Relaxed structures from a DFT study of the bcc Mo(001) / 28.5 O atoms per nm² / bcc Mo(001) junction

They can include metastable forms and reference structures, such as a clean host or a free molecule. Learned potentials proposed many of the starting structures, and made any amorphous part.

The stack (Mo91O17), relaxed in r2SCAN under constraints:
108
Lattice="7.0454 0 0 2.8182 8.4545 0 0 0 39" pbc="T T F"
Mo 4.932 0.705 6.5
Mo 0.705 2.114 6.5
Mo 3.523 3.523 6.5
Mo 6.341 4.932 6.5
Mo 2.114 6.341 6.5
Mo 4.932 7.75 6.5
Mo 0 0 8.075
Mo 2.818 1.409 8.075
Mo 5.636 2.818 8.075
Mo 1.409 4.227 8.075
Mo 4.227 5.636 8.075
Mo 7.045 7.045 8.075
Mo 4.932 0.705 9.651
Mo 0.705 2.114 9.651
Mo 3.523 3.523 9.651
Mo 6.341 4.932 9.651
Mo 2.114 6.341 9.651
Mo 4.932 7.75 9.651
Mo 7.042 0 11.225
Mo 2.818 1.405 11.229
Mo 5.641 2.814 11.233
Mo 1.409 4.223 11.194
Mo 4.229 5.637 11.223
Mo 7.048 7.044 11.186
Mo 4.929 0.705 12.802
Mo 0.704 2.106 12.799
Mo 3.522 3.515 12.833
Mo 6.333 4.931 12.791
Mo 2.117 6.345 12.788
Mo 4.928 7.76 12.837
Mo 7.05 7.046 14.245
Mo 8.441 4.219 14.254
Mo 2.82 1.412 14.427
Mo 4.239 5.639 14.409
Mo 2.844 8.453 14.442
Mo 5.627 2.813 14.465
Mo 4.964 0.71 15.957
Mo 0.712 2.133 15.992
Mo 3.494 3.632 16.042
Mo 6.229 4.909 16.02
Mo 2.142 6.312 15.99
Mo 4.955 7.712 16.091
O 8.38 4.231 16.321
O 7.04 6.967 16.3
Mo 5.509 2.757 17.748
Mo 4.084 5.769 17.676
Mo 2.93 8.32 17.712
Mo 3.182 1.584 17.754
O 5.133 0.721 17.977
O 7.585 1.958 18.018
O 5.966 4.818 18.018
O 2.223 6.467 17.973
O 3.653 3.548 18.08
O 5.005 8.277 18.087
O 4.461 5.992 19.814
O 0.157 0.109 19.856
O 2.81 1.518 19.865
O 5.925 2.933 19.857
O 8.16 4.098 19.918
O 6.752 7.025 19.949
Mo 6.369 5.034 20.126
Mo 0.799 2.072 20.166
Mo 4.951 8.015 20.194
O 4.964 0.929 21.627
O 3.521 3.649 21.61
O 2.187 6.427 21.602
Mo 4.316 5.728 21.833
Mo 0.044 0.074 21.882
Mo 2.841 1.52 21.892
Mo 5.696 2.983 21.862
Mo 8.35 4.317 21.876
Mo 7.01 6.997 21.904
Mo 7.764 2.216 23.44
Mo 4.958 7.839 23.433
Mo 6.353 5.027 23.506
Mo 4.956 0.803 23.664
Mo 3.537 3.629 23.662
Mo 2.144 6.434 23.66
Mo 7.072 0.096 25.116
Mo 2.833 1.498 25.116
Mo 5.649 2.902 25.122
Mo 8.47 4.314 25.131
Mo 4.246 5.733 25.126
Mo 7.07 7.143 25.133
Mo 4.952 0.797 26.742
Mo 7.772 2.204 26.703
Mo 3.542 3.615 26.741
Mo 6.359 5.024 26.711
Mo 9.178 6.435 26.738
Mo 4.95 7.845 26.702
Mo 7.064 0.091 28.285
Mo 2.837 1.5 28.285
Mo 5.655 2.909 28.285
Mo 8.473 4.318 28.285
Mo 4.246 5.727 28.285
Mo 7.064 7.136 28.285
Mo 4.95 0.795 29.86
Mo 7.769 2.204 29.86
Mo 3.541 3.613 29.86
Mo 6.36 5.022 29.86
Mo 9.178 6.431 29.86
Mo 4.95 7.841 29.86
Mo 7.064 0.091 31.436
Mo 2.837 1.5 31.436
Mo 5.655 2.909 31.436
Mo 8.473 4.318 31.436
Mo 4.246 5.727 31.436
Mo 7.064 7.136 31.436

The stack (Mo91O17), relaxed in r2SCAN under constraints:
108
Lattice="7.0454 0 0 2.8182 8.4545 0 0 0 39" pbc="T T F"
Mo 4.932 0.705 6.5
Mo 0.705 2.114 6.5
Mo 3.523 3.523 6.5
Mo 6.341 4.932 6.5
Mo 2.114 6.341 6.5
Mo 4.932 7.75 6.5
Mo 0 0 8.075
Mo 2.818 1.409 8.075
Mo 5.636 2.818 8.075
Mo 1.409 4.227 8.075
Mo 4.227 5.636 8.075
Mo 7.045 7.045 8.075
Mo 4.932 0.705 9.651
Mo 0.705 2.114 9.651
Mo 3.523 3.523 9.651
Mo 6.341 4.932 9.651
Mo 2.114 6.341 9.651
Mo 4.932 7.75 9.651
Mo 0.001 0.001 11.208
Mo 2.818 1.413 11.234
Mo 5.643 2.818 11.206
Mo 1.414 4.226 11.204
Mo 4.223 5.637 11.198
Mo 7.048 7.041 11.227
Mo 4.941 0.718 12.815
Mo 0.713 2.133 12.8
Mo 3.533 3.514 12.819
Mo 6.328 4.934 12.819
Mo 9.144 6.312 12.807
Mo 4.917 7.752 12.806
Mo 5.642 2.832 14.309
Mo 1.425 4.232 14.324
Mo 4.26 5.627 14.294
Mo 2.822 8.436 14.302
Mo 7.043 7.092 14.429
Mo 2.815 1.4 14.494
Mo 0.755 1.861 16
Mo 4.927 0.836 16.097
Mo 3.515 3.428 16.087
Mo 6.396 5.106 16.1
Mo 8.938 6.521 16.058
Mo 4.957 7.675 16.086
O 4.379 5.533 16.348
O 5.514 2.969 16.37
O 1.542 4.49 16.379
O 2.82 8.355 16.404
Mo 2.87 1.25 17.831
Mo 6.955 7.311 17.882
O 4.818 0.743 18.096
O 0.94 2.27 18.069
O 8.868 6.306 18.142
O 5.011 7.8 18.08
O 3.246 3.367 18.154
O 6.599 5.166 18.161
Mo 8.454 4.284 18.483
O 2.63 1.621 19.945
O 5.68 3.031 20.008
O 4.18 5.442 20.027
O 7.18 6.882 19.983
O 2.754 8.233 20.045
Mo 7.701 2.291 20.162
Mo 2.145 6.306 20.196
Mo 3.337 3.574 20.257
Mo 6.487 4.908 20.256
O 4.987 0.666 21.704
O 4.9 7.817 21.7
Mo 8.44 4.245 21.914
Mo 7.046 0.022 21.952
Mo 2.679 1.453 21.971
Mo 5.653 2.805 22.026
Mo 4.185 5.661 22.033
Mo 7.107 7.023 21.991
Mo 7.733 2.133 23.547
Mo 3.512 3.544 23.538
Mo 6.323 4.943 23.542
Mo 9.147 6.364 23.541
Mo 4.93 0.722 23.744
Mo 4.907 7.772 23.746
Mo 8.441 4.246 25.131
Mo 7.029 0.021 25.196
Mo 2.802 1.435 25.195
Mo 5.614 2.846 25.197
Mo 4.22 5.649 25.197
Mo 7.034 7.058 25.198
Mo 4.91 0.729 26.802
Mo 7.734 2.138 26.757
Mo 3.509 3.543 26.762
Mo 6.326 4.951 26.762
Mo 9.146 6.357 26.758
Mo 4.924 7.765 26.801
Mo 7.03 0.019 28.342
Mo 2.803 1.428 28.342
Mo 5.621 2.837 28.342
Mo 8.439 4.246 28.342
Mo 4.212 5.655 28.342
Mo 7.03 7.064 28.342
Mo 4.917 0.723 29.918
Mo 7.735 2.132 29.918
Mo 3.508 3.541 29.918
Mo 6.326 4.95 29.918
Mo 9.144 6.36 29.918
Mo 4.917 7.769 29.918
Mo 7.03 0.019 31.493
Mo 2.803 1.428 31.493
Mo 5.621 2.837 31.493
Mo 8.439 4.246 31.493
Mo 4.212 5.655 31.493
Mo 7.03 7.064 31.493

The stack (Mo91O17), relaxed in r2SCAN under constraints:
108
Lattice="7.0454 0 0 2.8182 8.4545 0 0 0 39" pbc="T T F"
Mo 4.932 0.705 6.5
Mo 0.705 2.114 6.5
Mo 3.523 3.523 6.5
Mo 6.341 4.932 6.5
Mo 2.114 6.341 6.5
Mo 4.932 7.75 6.5
Mo 0 0 8.075
Mo 2.818 1.409 8.075
Mo 5.636 2.818 8.075
Mo 1.409 4.227 8.075
Mo 4.227 5.636 8.075
Mo 7.045 7.045 8.075
Mo 4.932 0.705 9.651
Mo 0.705 2.114 9.651
Mo 3.523 3.523 9.651
Mo 6.341 4.932 9.651
Mo 2.114 6.341 9.651
Mo 4.932 7.75 9.651
Mo 7.04 0.003 11.23
Mo 2.818 1.409 11.231
Mo 5.638 2.813 11.234
Mo 8.451 4.226 11.191
Mo 4.225 5.634 11.225
Mo 7.045 7.044 11.19
Mo 4.935 0.706 12.814
Mo 0.704 2.11 12.817
Mo 3.522 3.521 12.821
Mo 6.335 4.925 12.791
Mo 2.12 6.345 12.789
Mo 4.932 7.753 12.813
Mo 7.051 7.03 14.247
Mo 8.438 4.237 14.254
Mo 2.805 1.408 14.422
Mo 4.23 5.643 14.407
Mo 5.609 2.824 14.482
Mo 2.847 8.447 14.455
Mo 4.965 0.659 15.982
Mo 0.722 2.141 16.041
Mo 3.478 3.618 16.027
Mo 6.246 4.914 16.023
Mo 2.241 6.38 16.04
Mo 4.966 7.718 16.008
O 8.352 4.262 16.309
O 7.081 6.99 16.296
Mo 7.07 0.194 17.739
Mo 5.387 2.624 17.656
Mo 4.182 5.594 17.738
Mo 3.042 1.519 17.768
O 4.997 0.668 18.025
O 1.078 2.049 18.044
O 6.064 4.626 18.006
O 2.491 6.667 18
O 4.872 7.965 18.032
O 3.575 3.632 18.071
O 5.829 2.805 19.799
O 4.576 5.756 19.84
O 0.352 0.275 19.863
O 2.678 1.378 19.893
O 8.438 4.248 19.901
O 6.839 6.814 19.925
Mo 6.49 4.782 20.115
Mo 7.807 2.33 20.16
Mo 5.056 7.783 20.191
O 5.09 0.741 21.606
O 3.639 3.549 21.602
O 2.179 6.399 21.607
Mo 5.757 2.851 21.837
Mo 0.179 0.048 21.863
Mo 2.888 1.385 21.894
Mo 1.496 4.276 21.883
Mo 4.379 5.688 21.852
Mo 7.058 7.015 21.875
Mo 0.817 2.132 23.425
Mo 6.441 4.963 23.431
Mo 5.037 7.774 23.468
Mo 5.045 0.726 23.651
Mo 3.627 3.55 23.654
Mo 2.221 6.379 23.656
Mo 0.114 0.032 25.117
Mo 2.929 1.437 25.121
Mo 5.75 2.848 25.102
Mo 1.515 4.252 25.114
Mo 4.336 5.661 25.115
Mo 7.154 7.071 25.121
Mo 5.043 0.733 26.729
Mo 0.814 2.143 26.693
Mo 3.634 3.551 26.731
Mo 6.452 4.958 26.694
Mo 2.225 6.37 26.73
Mo 5.041 7.779 26.7
Mo 0.111 0.028 28.275
Mo 2.929 1.437 28.275
Mo 5.747 2.847 28.275
Mo 1.52 4.256 28.275
Mo 4.338 5.665 28.275
Mo 7.156 7.074 28.275
Mo 5.043 0.733 29.85
Mo 0.815 2.142 29.85
Mo 3.634 3.551 29.85
Mo 6.452 4.96 29.85
Mo 2.224 6.369 29.85
Mo 5.043 7.778 29.85
Mo 0.111 0.028 31.426
Mo 2.929 1.437 31.426
Mo 5.747 2.847 31.426
Mo 1.52 4.256 31.426
Mo 4.338 5.665 31.426
Mo 7.156 7.074 31.426

The stack (Mo90O17), relaxed in r2SCAN under constraints:
107
Lattice="7.0454 0 0 2.8182 8.4545 0 0 0 39" pbc="T T F"
Mo 4.932 0.705 6.5
Mo 0.705 2.114 6.5
Mo 3.523 3.523 6.5
Mo 6.341 4.932 6.5
Mo 2.114 6.341 6.5
Mo 4.932 7.75 6.5
Mo 0 0 8.075
Mo 2.818 1.409 8.075
Mo 5.636 2.818 8.075
Mo 1.409 4.227 8.075
Mo 4.227 5.636 8.075
Mo 7.045 7.045 8.075
Mo 4.932 0.705 9.651
Mo 0.705 2.114 9.651
Mo 3.523 3.523 9.651
Mo 6.341 4.932 9.651
Mo 2.114 6.341 9.651
Mo 4.932 7.75 9.651
Mo 2.817 1.409 11.228
Mo 5.64 2.817 11.238
Mo 1.415 4.226 11.202
Mo 4.224 5.638 11.206
Mo 7.04 7.046 11.224
Mo 9.861 8.452 11.235
Mo 4.922 0.7 12.806
Mo 0.71 2.11 12.81
Mo 3.533 3.522 12.804
Mo 6.338 4.94 12.807
Mo 2.116 6.346 12.797
Mo 4.921 7.752 12.796
Mo 8.453 4.236 14.273
Mo 4.237 5.632 14.306
Mo 2.818 1.415 14.407
Mo 7.046 7.037 14.4
Mo 0.03 0.01 14.456
Mo 5.636 2.823 14.468
Mo 4.896 0.711 15.922
Mo 0.754 2.121 15.975
Mo 3.576 3.488 16.032
Mo 9.035 6.409 16.023
Mo 4.883 7.718 15.987
Mo 6.374 4.865 16.079
O 8.433 4.36 16.333
O 4.488 5.611 16.364
Mo 6.854 0.116 17.693
Mo 2.861 1.359 17.661
Mo 5.682 2.621 17.719
O 9.084 6.741 17.876
O 4.811 0.694 17.966
O 0.815 2.026 18.02
O 3.745 3.15 17.977
O 6.321 4.479 18.044
O 4.662 8.009 17.975
O 2.574 1.273 19.836
O 5.792 2.733 19.845
O 0.232 0.179 19.857
O 8.399 4.133 19.912
O 4.559 5.693 19.923
O 6.749 6.784 19.9
Mo 6.431 4.739 20.091
Mo 4.922 7.67 20.126
Mo 7.757 2.234 20.178
O 4.981 0.654 21.602
O 3.583 3.416 21.609
O 9.108 6.336 21.601
Mo 2.814 1.254 21.845
Mo 2.927 8.389 21.848
Mo 5.684 2.787 21.86
Mo 1.414 4.201 21.879
Mo 4.353 5.61 21.867
Mo 6.966 6.947 21.851
Mo 0.744 2.043 23.42
Mo 6.372 4.872 23.447
Mo 4.958 7.683 23.474
Mo 4.968 0.642 23.648
Mo 3.549 3.457 23.652
Mo 2.139 6.291 23.65
Mo 2.852 1.348 25.106
Mo 5.673 2.757 25.102
Mo 1.438 4.16 25.112
Mo 4.255 5.569 25.119
Mo 7.08 6.982 25.116
Mo 2.858 8.399 25.111
Mo 4.965 0.643 26.727
Mo 0.736 2.053 26.69
Mo 3.555 3.46 26.728
Mo 6.376 4.868 26.693
Mo 2.147 6.279 26.727
Mo 4.963 7.689 26.696
Mo 2.851 1.346 28.272
Mo 5.67 2.755 28.272
Mo 1.442 4.165 28.272
Mo 4.26 5.574 28.272
Mo 7.079 6.983 28.272
Mo 2.851 8.392 28.272
Mo 4.965 0.642 29.848
Mo 0.738 2.051 29.848
Mo 3.556 3.46 29.848
Mo 6.374 4.869 29.848
Mo 2.147 6.278 29.848
Mo 4.965 7.687 29.848
Mo 2.851 1.346 31.423
Mo 5.67 2.755 31.423
Mo 1.442 4.165 31.423
Mo 4.26 5.574 31.423
Mo 7.079 6.983 31.423
Mo 2.851 8.392 31.423

The stack (Mo84O17), relaxed in r2SCAN under constraints:
101
Lattice="7.0454 0 0 2.8182 8.4545 0 0 0 39" pbc="T T F"
Mo 4.932 0.705 6.5
Mo 0.705 2.114 6.5
Mo 3.523 3.523 6.5
Mo 6.341 4.932 6.5
Mo 2.114 6.341 6.5
Mo 4.932 7.75 6.5
Mo 0 0 8.075
Mo 2.818 1.409 8.075
Mo 5.636 2.818 8.075
Mo 1.409 4.227 8.075
Mo 4.227 5.636 8.075
Mo 7.045 7.045 8.075
Mo 4.932 0.705 9.651
Mo 0.705 2.114 9.651
Mo 3.523 3.523 9.651
Mo 6.341 4.932 9.651
Mo 2.114 6.341 9.651
Mo 4.932 7.75 9.651
Mo 0.002 0.009 11.199
Mo 2.818 1.417 11.209
Mo 5.632 2.812 11.216
Mo 8.449 4.222 11.201
Mo 4.226 5.625 11.205
Mo 7.051 7.048 11.225
Mo 4.906 7.75 12.68
Mo 0.711 2.113 12.821
Mo 6.344 4.947 12.831
Mo 4.92 0.7 12.854
Mo 3.548 3.524 12.856
Mo 9.158 6.342 12.873
Mo 5.645 2.842 14.333
Mo 1.46 4.245 14.334
Mo 2.813 1.353 14.385
Mo 4.279 5.652 14.387
Mo 6.997 7.061 14.386
Mo 9.832 8.387 14.367
O 4.886 7.789 14.754
Mo 8.917 6.249 16.13
Mo 4.901 0.953 16.164
Mo 3.659 3.325 16.152
Mo 6.612 4.967 16.18
O 9.532 8.29 16.348
O 2.948 1.477 16.397
O 5.69 2.973 16.351
O 1.586 4.24 16.371
O 4.384 5.385 16.387
O 7.122 7.106 16.391
O 5.23 0.58 18.227
O 3.674 3.793 18.226
O 6.208 5.083 18.233
O 2.412 6.382 18.202
O 0.711 1.747 18.268
O 4.676 7.579 18.292
Mo 0.065 0.059 18.431
Mo 4.353 5.607 18.522
O 2.806 1.468 20.027
O 5.71 2.777 19.974
O 1.578 4.188 20.025
O 7.235 6.999 20.022
Mo 5.151 0.619 20.227
Mo 3.662 3.613 20.226
Mo 6.302 4.893 20.231
Mo 2.255 6.377 20.24
Mo 0.728 1.946 20.255
Mo 4.771 7.783 20.288
Mo 4.305 5.639 21.873
Mo 5.701 2.785 22.038
Mo 7.119 7.016 22.05
Mo 2.862 8.419 21.958
Mo 2.859 1.391 22.067
Mo 1.503 4.198 22.06
Mo 0.776 2.099 23.544
Mo 3.583 3.503 23.531
Mo 6.395 4.899 23.541
Mo 2.162 6.304 23.529
Mo 5 7.725 23.54
Mo 4.988 0.687 23.554
Mo 5.696 2.795 25.149
Mo 4.294 5.609 25.121
Mo 2.878 8.431 25.127
Mo 2.884 1.382 25.157
Mo 1.467 4.205 25.16
Mo 7.107 7.021 25.154
Mo 4.992 0.68 26.704
Mo 0.765 2.09 26.704
Mo 3.583 3.499 26.704
Mo 6.401 4.908 26.704
Mo 2.174 6.317 26.704
Mo 4.992 7.726 26.704
Mo 2.878 1.385 28.28
Mo 5.696 2.794 28.28
Mo 1.469 4.203 28.28
Mo 4.287 5.612 28.28
Mo 7.106 7.021 28.28
Mo 2.878 8.43 28.28
Mo 4.992 0.68 29.855
Mo 0.765 2.09 29.855
Mo 3.583 3.499 29.855
Mo 6.401 4.908 29.855
Mo 2.174 6.317 29.855
Mo 4.992 7.726 29.855

The stack (Mo91O17), relaxed in r2SCAN under constraints:
108
Lattice="7.0454 0 0 2.8182 8.4545 0 0 0 39" pbc="T T F"
Mo 4.932 0.705 6.5
Mo 0.705 2.114 6.5
Mo 3.523 3.523 6.5
Mo 6.341 4.932 6.5
Mo 2.114 6.341 6.5
Mo 4.932 7.75 6.5
Mo 0 0 8.075
Mo 2.818 1.409 8.075
Mo 5.636 2.818 8.075
Mo 1.409 4.227 8.075
Mo 4.227 5.636 8.075
Mo 7.045 7.045 8.075
Mo 4.932 0.705 9.651
Mo 0.705 2.114 9.651
Mo 3.523 3.523 9.651
Mo 6.341 4.932 9.651
Mo 2.114 6.341 9.651
Mo 4.932 7.75 9.651
Mo 0.004 0.002 11.219
Mo 2.82 1.415 11.23
Mo 5.643 2.817 11.205
Mo 8.452 4.227 11.219
Mo 4.223 5.634 11.197
Mo 7.052 7.043 11.229
Mo 4.942 0.704 12.807
Mo 7.756 2.138 12.818
Mo 3.533 3.526 12.821
Mo 6.331 4.943 12.808
Mo 2.107 6.321 12.787
Mo 4.921 7.738 12.813
Mo 0.016 0.004 14.329
Mo 5.616 2.838 14.311
Mo 4.237 5.639 14.28
Mo 2.831 1.381 14.422
Mo 8.44 4.211 14.375
Mo 7.095 7.061 14.445
Mo 9.075 6.51 15.926
Mo 6.373 5.027 16.043
Mo 4.854 0.884 16.06
Mo 0.915 1.809 16.08
Mo 3.363 3.38 16.105
Mo 5.048 7.687 16.093
O 4.387 5.606 16.322
O 5.36 3.019 16.351
O 8.174 3.815 16.427
O 3.087 8.334 16.426
Mo 7.088 7.276 17.788
Mo 2.984 1.191 17.977
O 8.902 6.091 17.992
O 5.043 0.778 18.143
O 3.164 3.342 18.149
O 6.555 5.175 18.084
O 5.172 7.756 18.11
O 0.957 1.977 18.281
Mo 8.347 4.154 18.55
Mo 6.599 1.548 19.594
O 5.381 3.143 19.835
O 2.746 8.104 19.774
O 4.111 5.475 19.903
O 7.183 6.867 19.857
O 3.036 1.597 19.964
Mo 6.417 4.954 20.135
Mo 2.112 6.18 20.066
Mo 3.328 3.583 20.211
O 5.215 0.715 21.387
O 4.932 7.826 21.521
Mo 0.119 0.123 21.731
Mo 5.717 2.826 21.836
Mo 8.381 4.218 21.756
Mo 2.591 1.466 21.865
Mo 4.196 5.666 21.906
Mo 7.079 7.069 21.855
Mo 3.516 3.564 23.406
Mo 6.33 4.991 23.414
Mo 9.134 6.378 23.372
Mo 4.935 0.743 23.493
Mo 7.749 2.181 23.493
Mo 4.916 7.786 23.586
Mo 7.029 0.045 25.009
Mo 2.815 1.46 25.039
Mo 5.617 2.872 25.017
Mo 8.444 4.284 24.986
Mo 4.221 5.673 25.033
Mo 7.042 7.092 25.03
Mo 4.915 0.757 26.611
Mo 7.736 2.161 26.611
Mo 3.511 3.571 26.601
Mo 6.325 4.977 26.601
Mo 9.151 6.389 26.594
Mo 4.93 7.793 26.63
Mo 7.035 0.048 28.174
Mo 2.808 1.457 28.174
Mo 5.626 2.866 28.174
Mo 8.444 4.275 28.174
Mo 4.217 5.684 28.174
Mo 7.035 7.093 28.174
Mo 4.922 0.752 29.75
Mo 7.74 2.161 29.75
Mo 3.512 3.57 29.75
Mo 6.331 4.979 29.75
Mo 9.149 6.388 29.75
Mo 4.922 7.797 29.75
Mo 7.035 0.048 31.325
Mo 2.808 1.457 31.325
Mo 5.626 2.866 31.325
Mo 8.444 4.275 31.325
Mo 4.217 5.684 31.325
Mo 7.035 7.093 31.325

The stack (Mo84O17), relaxed in r2SCAN under constraints:
101
Lattice="7.0454 0 0 2.8182 8.4545 0 0 0 39" pbc="T T F"
Mo 4.932 0.705 6.5
Mo 0.705 2.114 6.5
Mo 3.523 3.523 6.5
Mo 6.341 4.932 6.5
Mo 2.114 6.341 6.5
Mo 4.932 7.75 6.5
Mo 0 0 8.075
Mo 2.818 1.409 8.075
Mo 5.636 2.818 8.075
Mo 1.409 4.227 8.075
Mo 4.227 5.636 8.075
Mo 7.045 7.045 8.075
Mo 4.932 0.705 9.651
Mo 0.705 2.114 9.651
Mo 3.523 3.523 9.651
Mo 6.341 4.932 9.651
Mo 2.114 6.341 9.651
Mo 4.932 7.75 9.651
Mo 2.816 1.416 11.222
Mo 5.634 2.825 11.203
Mo 1.417 4.235 11.217
Mo 4.222 5.64 11.195
Mo 7.041 7.035 11.208
Mo 9.851 8.448 11.209
Mo 4.95 7.744 12.703
Mo 4.95 0.699 12.841
Mo 0.704 2.111 12.809
Mo 3.499 3.515 12.838
Mo 6.312 4.942 12.82
Mo 2.12 6.351 12.863
Mo 5.665 2.792 14.279
Mo 4.251 5.63 14.341
Mo 0.057 0.061 14.355
Mo 2.783 1.435 14.357
Mo 8.404 4.218 14.43
Mo 7.054 7.096 14.389
O 4.83 7.601 14.772
Mo 4.846 0.901 16.131
Mo 0.768 2.184 16.085
Mo 3.777 3.375 16.075
O 6.848 0.33 16.329
O 5.772 2.745 16.313
O 4.247 5.338 16.263
O 2.819 1.554 16.38
O 1.812 3.991 16.429
O 7.212 7.427 16.388
Mo 7.747 5.657 16.827
O 6.297 5.271 17.985
O 0.708 1.798 18.134
O 3.862 3.743 18.108
O 2.295 6.356 18.053
O 4.587 7.626 18.066
O 5.192 0.656 18.219
Mo 4.321 5.642 18.267
Mo 7.019 0.03 18.431
O 6.043 3.171 19.822
O 6.814 7.188 19.811
O 2.803 1.459 19.879
O 1.809 4.04 19.872
Mo 0.774 2.029 20.118
Mo 3.836 3.59 20.081
Mo 6.296 5.166 20.115
Mo 2.369 6.184 20.148
Mo 4.831 7.763 20.085
Mo 5.001 0.554 20.206
Mo 2.854 8.432 21.735
Mo 4.334 5.651 21.765
Mo 2.909 1.402 21.921
Mo 5.78 2.843 21.853
Mo 1.56 4.218 21.895
Mo 7.116 7.039 21.872
Mo 5.037 0.718 23.41
Mo 0.808 2.097 23.389
Mo 3.615 3.514 23.38
Mo 6.444 4.907 23.386
Mo 2.203 6.341 23.39
Mo 5.035 7.754 23.377
Mo 0.096 0 24.97
Mo 2.924 1.406 25.004
Mo 5.742 2.814 24.985
Mo 1.504 4.226 24.998
Mo 4.328 5.628 24.969
Mo 7.145 7.04 24.986
Mo 5.032 0.699 26.549
Mo 0.805 2.108 26.549
Mo 3.623 3.517 26.549
Mo 6.441 4.926 26.549
Mo 2.214 6.335 26.549
Mo 5.032 7.745 26.549
Mo 2.919 1.404 28.125
Mo 5.737 2.813 28.125
Mo 1.51 4.222 28.125
Mo 4.328 5.631 28.125
Mo 7.146 7.04 28.125
Mo 2.919 8.449 28.125
Mo 5.032 0.699 29.7
Mo 0.805 2.108 29.7
Mo 3.623 3.517 29.7
Mo 6.441 4.926 29.7
Mo 2.214 6.335 29.7
Mo 5.032 7.745 29.7

The stack (Mo85O17), relaxed in r2SCAN under constraints:
102
Lattice="7.0454 0 0 2.8182 8.4545 0 0 0 39" pbc="T T F"
Mo 4.932 0.705 6.5
Mo 0.705 2.114 6.5
Mo 3.523 3.523 6.5
Mo 6.341 4.932 6.5
Mo 2.114 6.341 6.5
Mo 4.932 7.75 6.5
Mo 0 0 8.075
Mo 2.818 1.409 8.075
Mo 5.636 2.818 8.075
Mo 1.409 4.227 8.075
Mo 4.227 5.636 8.075
Mo 7.045 7.045 8.075
Mo 4.932 0.705 9.651
Mo 0.705 2.114 9.651
Mo 3.523 3.523 9.651
Mo 6.341 4.932 9.651
Mo 2.114 6.341 9.651
Mo 4.932 7.75 9.651
Mo 0.001 0.005 11.216
Mo 2.82 1.421 11.212
Mo 5.639 2.82 11.239
Mo 1.417 4.233 11.232
Mo 4.237 5.629 11.216
Mo 7.05 7.044 11.216
Mo 4.913 7.735 12.689
Mo 4.924 0.715 12.821
Mo 0.709 2.1 12.814
Mo 3.525 3.534 12.85
Mo 6.346 4.926 12.829
Mo 9.15 6.342 12.847
Mo 7.069 7.078 14.349
Mo 7.042 0.036 14.372
Mo 2.813 1.383 14.381
Mo 5.662 2.851 14.395
Mo 1.449 4.178 14.404
Mo 4.267 5.686 14.429
O 4.803 7.808 14.759
Mo 4.874 0.794 16.129
Mo 6.564 5.209 16.066
Mo 8.993 6.126 16.137
Mo 7.55 2.061 16.185
Mo 3.709 3.318 16.168
O 2.889 1.472 16.405
O 5.854 3.357 16.378
O 1.707 3.932 16.419
O 3.947 5.443 16.42
O 7.226 7.136 16.389
O 9.604 8.427 16.399
O 5.135 0.644 18.2
O 7.619 1.757 18.197
O 3.69 3.766 18.241
O 6.159 5.285 18.193
O 2.298 6.371 18.273
O 4.541 7.611 18.296
Mo 4.289 5.609 18.541
Mo 9.744 8.415 18.573
O 2.656 1.498 20.001
O 5.619 2.769 19.97
O 1.39 4.102 19.965
O 6.798 7.369 19.962
Mo 4.993 0.77 20.201
Mo 7.621 1.999 20.2
Mo 3.498 3.601 20.211
Mo 6.495 5.289 20.195
Mo 2.217 6.137 20.308
Mo 4.785 7.758 20.276
Mo 4.249 5.661 21.829
Mo 9.793 8.446 21.853
Mo 2.742 1.456 22.038
Mo 5.602 2.86 22.005
Mo 8.427 4.246 22.031
Mo 7.014 7.125 21.999
Mo 4.915 0.759 23.512
Mo 7.721 2.134 23.503
Mo 3.494 3.555 23.513
Mo 6.317 4.957 23.509
Mo 9.144 6.37 23.497
Mo 4.915 7.781 23.505
Mo 7.016 0.039 25.086
Mo 2.795 1.443 25.124
Mo 5.608 2.853 25.117
Mo 8.425 4.263 25.113
Mo 4.204 5.668 25.086
Mo 7.018 7.079 25.108
Mo 4.909 0.738 26.668
Mo 7.727 2.147 26.668
Mo 3.5 3.556 26.668
Mo 6.318 4.965 26.668
Mo 9.136 6.374 26.668
Mo 4.909 7.783 26.668
Mo 7.022 0.033 28.243
Mo 2.795 1.442 28.243
Mo 5.613 2.851 28.243
Mo 8.431 4.26 28.243
Mo 4.204 5.669 28.243
Mo 7.022 7.078 28.243
Mo 4.909 0.738 29.819
Mo 7.727 2.147 29.819
Mo 3.5 3.556 29.819
Mo 6.318 4.965 29.819
Mo 9.136 6.374 29.819
Mo 4.909 7.783 29.819
